Relaxed structures: I4/m Hf5Te4(110) on P4/nmm CuMnAs(001)

2 cells of Hf5Te4(110) on 4 of CuMnAs(001), with [001] along [100]; the film is strained by +0.2% and +0.1% in the plane and +0.1% along its normal. The learned potential PET-MAD placed the film on the substrate, for up to three pairs of terminations. DFT then relaxed up to 6 Å on each side of the interface, with the rest of the substrate held and the rest of the film rigid, and the same atoms of each slab alone.

The interface (16 As, 16 Cu, 20 Hf, 16 Mn and 16 Te atoms), relaxed in r2SCAN+rVV10:
84
Lattice="3.7767 0 0 0 15.107 0 0 0 40.32" pbc="T T F"
As 0 0 7.314
As 0 3.777 7.314
As 0 7.554 7.314
As 0 11.33 7.314
Mn 1.888 1.888 7.789
Mn 1.888 5.665 7.789
Mn 1.888 9.442 7.789
Mn 1.888 13.219 7.789
Mn 0 0 9.798
Mn 0 3.777 9.798
Mn 0 7.554 9.798
Mn 0 11.33 9.798
As 1.888 1.888 10.273
As 1.888 5.665 10.273
As 1.888 9.442 10.273
As 1.888 13.219 10.273
Cu 1.888 0 11.928
Cu 0 1.888 11.928
Cu 1.888 3.777 11.928
Cu 0 5.665 11.928
Cu 1.888 7.554 11.928
Cu 0 9.442 11.928
Cu 1.888 11.33 11.928
Cu 0 13.219 11.928
As 0.002 3.786 13.597
As 0.002 7.55 13.615
As 3.775 11.339 13.597
As 3.775 15.104 13.614
Mn 1.894 1.884 14.039
Mn 1.883 9.437 14.039
Mn 1.896 5.677 14.082
Mn 1.881 13.23 14.081
Mn 0.046 3.797 16.085
Mn 3.747 7.535 16.129
Mn 3.731 11.351 16.084
Mn 0.029 15.089 16.128
As 1.93 1.873 16.511
As 1.847 9.426 16.511
As 1.934 5.68 16.591
As 1.843 13.234 16.59
Cu 0.059 2.021 18.107
Cu 1.97 3.77 18.116
Cu 1.773 7.535 18.116
Cu 3.718 9.578 18.108
Cu 1.809 11.325 18.111
Cu 2.002 15.087 18.116
Cu 0.058 5.473 18.281
Cu 3.72 13.027 18.283
Te 2.79 1.164 20.412
Te 0.971 8.718 20.413
Hf 0.828 3.443 20.487
Hf 2.933 10.996 20.489
Te 2.804 5.558 21.1
Te 0.956 13.112 21.101
Hf 0.899 0.51 22.525
Hf 2.861 8.062 22.523
Hf 2.807 2.996 22.898
Hf 0.954 10.55 22.899
Hf 0.917 5.431 23.32
Hf 2.843 12.985 23.32
Te 2.804 0.443 24.691
Te 0.957 7.997 24.69
Hf 0.936 2.547 25.331
Hf 2.825 10.1 25.331
Te 2.825 4.76 25.44
Te 0.936 12.313 25.44
Te 0.934 1.195 27.896
Te 2.823 8.749 27.896
Hf 2.821 3.404 28.011
Hf 0.933 10.958 28.011
Te 0.935 5.497 28.692
Te 2.824 13.051 28.692
Hf 2.823 0.529 30.024
Hf 0.934 8.082 30.024
Hf 0.931 2.962 30.386
Hf 2.82 10.516 30.386
Hf 2.824 5.401 30.907
Hf 0.936 12.955 30.907
Te 0.932 0.388 32.274
Te 2.821 7.942 32.274
Hf 2.819 2.523 32.574
Hf 0.931 10.077 32.574
Te 0.934 4.654 33.004
Te 2.823 12.207 33.004

The strained slab of I4/m Hf5Te4(110) alone (20 Hf and 16 Te atoms), relaxed in r2SCAN+rVV10:
36
Lattice="3.7767 0 0 0 15.107 0 0 0 25.92" pbc="T T F"
Te 2.826 1.296 6.646
Te 0.937 8.85 6.646
Hf 0.937 3.444 7.06
Hf 2.826 10.997 7.06
Te 2.826 5.556 7.366
Te 0.938 13.109 7.366
Hf 0.937 0.506 8.749
Hf 2.826 8.059 8.749
Hf 2.826 3.008 9.241
Hf 0.938 10.561 9.241
Hf 0.938 5.462 9.591
Hf 2.826 13.015 9.591
Te 2.826 0.464 10.932
Te 0.937 8.018 10.932
Hf 0.938 2.562 11.619
Hf 2.826 10.116 11.619
Te 2.826 4.775 11.728
Te 0.938 12.329 11.728
Te 0.936 1.211 14.184
Te 2.824 8.764 14.184
Hf 2.823 3.42 14.299
Hf 0.934 10.973 14.299
Te 0.937 5.513 14.981
Te 2.825 13.066 14.981
Hf 2.824 0.544 16.312
Hf 0.936 8.098 16.312
Hf 0.933 2.978 16.674
Hf 2.821 10.531 16.674
Hf 2.826 5.417 17.195
Hf 0.937 12.97 17.195
Te 0.934 0.404 18.562
Te 2.822 7.957 18.562
Hf 2.821 2.539 18.862
Hf 0.933 10.092 18.862
Te 0.936 4.669 19.292
Te 2.824 12.223 19.292

The interface (16 As, 16 Cu, 20 Hf, 16 Mn and 16 Te atoms), relaxed in r2SCAN+rVV10:
84
Lattice="3.7767 0 0 0 15.107 0 0 0 40.32" pbc="T T F"
Cu 1.888 0 7.189
Cu 0 1.888 7.189
Cu 1.888 3.777 7.189
Cu 0 5.665 7.189
Cu 1.888 7.554 7.189
Cu 0 9.442 7.189
Cu 1.888 11.33 7.189
Cu 0 13.219 7.189
As 0 0 8.844
As 0 3.777 8.844
As 0 7.554 8.844
As 0 11.33 8.844
Mn 1.888 1.888 9.319
Mn 1.888 5.665 9.319
Mn 1.888 9.442 9.319
Mn 1.888 13.219 9.319
Mn 0 0 11.328
Mn 0 3.777 11.328
Mn 0 7.554 11.328
Mn 0 11.33 11.328
As 1.888 1.888 11.803
As 1.888 5.665 11.803
As 1.888 9.442 11.803
As 1.888 13.219 11.803
Cu 0 13.215 13.443
Cu 1.888 15.104 13.444
Cu 0 1.904 13.452
Cu 1.888 3.787 13.467
Cu 0 5.66 13.453
Cu 1.888 7.544 13.463
Cu 0 9.432 13.454
Cu 1.888 11.329 13.451
As 0 -0.001 15.076
As 0 3.796 15.118
As 0 7.538 15.102
As 0 11.332 15.09
Mn 1.888 1.885 15.541
Mn 1.888 5.67 15.636
Mn 1.888 9.443 15.556
Mn 1.888 13.218 15.562
Mn 0 0.027 17.636
Mn 0 7.69 17.631
Mn 0 3.645 17.666
Mn 0 11.281 17.653
As 1.888 1.806 17.985
As 1.888 9.444 18.003
As 1.888 13.262 18.035
As 1.889 5.759 18.157
Hf 0.001 5.684 20.217
Te 0.001 11.032 20.626
Te 1.889 3.502 20.687
Hf 1.889 13.256 20.683
Te 1.889 7.697 21.239
Te 0.001 0.244 21.287
Hf 1.889 10.273 22.649
Hf 0.001 2.796 22.735
Hf 1.889 5.254 23.087
Hf 0.001 12.806 23.103
Hf 1.889 0.142 23.497
Hf 0.001 7.632 23.458
Te 0.001 10.244 24.833
Te 1.889 2.696 24.894
Hf 0.001 4.804 25.504
Hf 1.89 12.358 25.504
Te 1.889 7.017 25.614
Te 0.001 14.57 25.614
Te 3.776 3.453 28.07
Te 1.888 11.006 28.07
Hf 1.886 5.661 28.184
Hf 3.774 13.215 28.184
Te 1.888 0.201 28.866
Te 0 7.754 28.866
Hf 1.887 2.786 30.198
Hf 3.776 10.34 30.198
Hf 3.773 5.22 30.56
Hf 1.885 12.773 30.56
Hf 0.001 0.105 31.081
Hf 1.889 7.659 31.081
Te 3.774 2.645 32.447
Te 1.885 10.199 32.447
Hf 1.884 4.781 32.748
Hf 3.773 12.334 32.748
Te 3.776 6.911 33.177
Te 1.888 14.465 33.177
